Relaxed surfaces of OsSeAs (P21/c)

Miller indices refer to the conventional cell with roughly a = 6.2 Å, b = 6.1 Å, c = 6.2 Å, beta = 112.8°. A slab's termination, or an adsorbate's site, needn't be the most stable one. Unless it was free, the lattice is the bulk crystal's, which may come from another functional.

A (100) slab (8 As, 8 Os and 8 Se atoms), relaxed in r2SCAN+rVV10 with the first 12 atoms held:
24
Lattice="6.0777 0 0 0 6.1818 0 0 0 23.8703" pbc="T T F"
As 5.273 1.074 9.928
As 3.844 4.165 9.928
Os 3.057 1.914 10.662
Os 6.06 5.005 10.662
Se 0.779 2.724 11.036
Se 2.26 5.815 11.036
Se 3.817 2.705 12.834
Se 5.299 5.796 12.834
Os 3.021 0.424 13.208
Os 0.018 3.515 13.208
As 0.805 1.264 13.942
As 2.234 4.355 13.942
Se 5.3 2.672 7.141
Se 3.817 5.762 7.141
Os 6.036 0.404 7.897
Os 3.081 3.495 7.897
As 2.194 1.27 8.077
As 0.845 4.361 8.077
As 3.884 1.069 15.794
As 5.233 4.159 15.794
Os 0.042 1.934 15.973
Os 2.997 5.025 15.973
Se 2.261 2.758 16.729
Se 0.778 5.849 16.729

A (001) slab (8 As, 8 Os and 8 Se atoms), relaxed in r2SCAN+rVV10:
24
Lattice="6.0777 0 0 0 6.1091 0 0 0 24.441" pbc="T T F"
As 2.109 0.296 7.503
Se 0.695 3.224 7.496
Os 0.025 5.488 8.194
Os 2.924 2.378 8.296
Se 3.774 4.679 8.299
As 5.16 1.561 8.436
As 0.875 4.905 10.254
Se 2.261 1.687 10.433
Os 3.036 3.968 10.627
Os 6.066 0.958 10.968
Se 5.297 3.267 11.208
As 3.847 0.024 11.475
As 2.231 3.719 12.966
Se 0.78 0.476 13.233
Os 0.012 2.785 13.473
Os 3.042 5.884 13.814
Se 3.817 2.056 14.008
As 5.203 4.947 14.187
As 0.918 2.182 16.004
Os 3.154 1.365 16.145
Se 2.304 5.174 16.142
Os 6.052 4.364 16.247
Se 5.383 0.519 16.945
As 3.969 3.447 16.938

A (010) slab (8 As, 8 Os and 8 Se atoms), relaxed in r2SCAN+rVV10:
24
Lattice="6.1091 0 0 -2.3662 5.711 0 0 0 25.1061" pbc="T T F"
Se 3.362 1.819 7.14
As -1.354 5.058 7.197
Os 1.103 1.663 8.098
Os 2.758 3.964 8.128
Se 0.433 3.919 8.735
As 4.97 0.683 8.757
As 3.765 3.542 10.231
Se 1.633 1.064 10.265
Os 3.946 1.18 11.016
Os -0.214 4.542 11.059
As -0.038 2.186 11.848
Se 2.096 4.647 11.813
Se 3.279 1.791 13.293
As -1.221 5.042 13.258
Os 0.969 1.686 14.047
Os 2.763 4.036 14.09
Se 0.45 3.919 14.841
As 4.948 0.686 14.875
As 3.787 3.538 16.349
Se 1.616 1.064 16.371
Os 3.941 1.109 16.978
Os -0.08 4.518 17.008
As -0.171 2.202 17.909
Se 2.179 4.675 17.966

A (11-1) slab (12 As, 12 Os and 12 Se atoms), relaxed in r2SCAN+rVV10:
36
Lattice="6.8282 0 0 -3.3488 7.9402 0 0 0 25.9217" pbc="T T F"
Se -1.563 5.137 7.327
As 1.701 4.175 7.586
Se 3.524 1.675 8.029
As -0.077 1.469 8.634
Os 3.667 4.13 8.964
Os 1.943 0.047 9.051
Os -0.208 3.897 9.061
Os 4.816 0.046 9.254
As 3.482 6.522 9.526
Se -0.038 6.218 9.971
As 1.81 3.746 10.578
Se 4.996 3.453 10.873
Se 1.797 1.24 11.096
As 5.031 0.944 11.436
Se 3.531 6.392 12.099
As -0.069 6.123 12.484
Os 0.206 0.769 12.898
Os 1.947 4.707 12.885
Os 3.143 0.595 13.024
Os 4.882 4.598 13.037
As 0.069 3.181 13.438
Se 3.297 2.912 13.823
As 5.146 0.421 14.486
Se 1.551 0.124 14.825
Se 1.832 5.851 15.049
As -1.81 5.558 15.344
Se 0.038 3.087 15.95
As 3.347 2.782 16.396
Os 5.361 1.318 16.668
Os 1.405 1.317 16.87
Os 0.208 5.407 16.86
Os 3.162 5.175 16.958
As 0.077 7.835 17.288
Se 3.304 7.629 17.893
As -1.701 5.129 18.336
Se 1.563 4.168 18.595
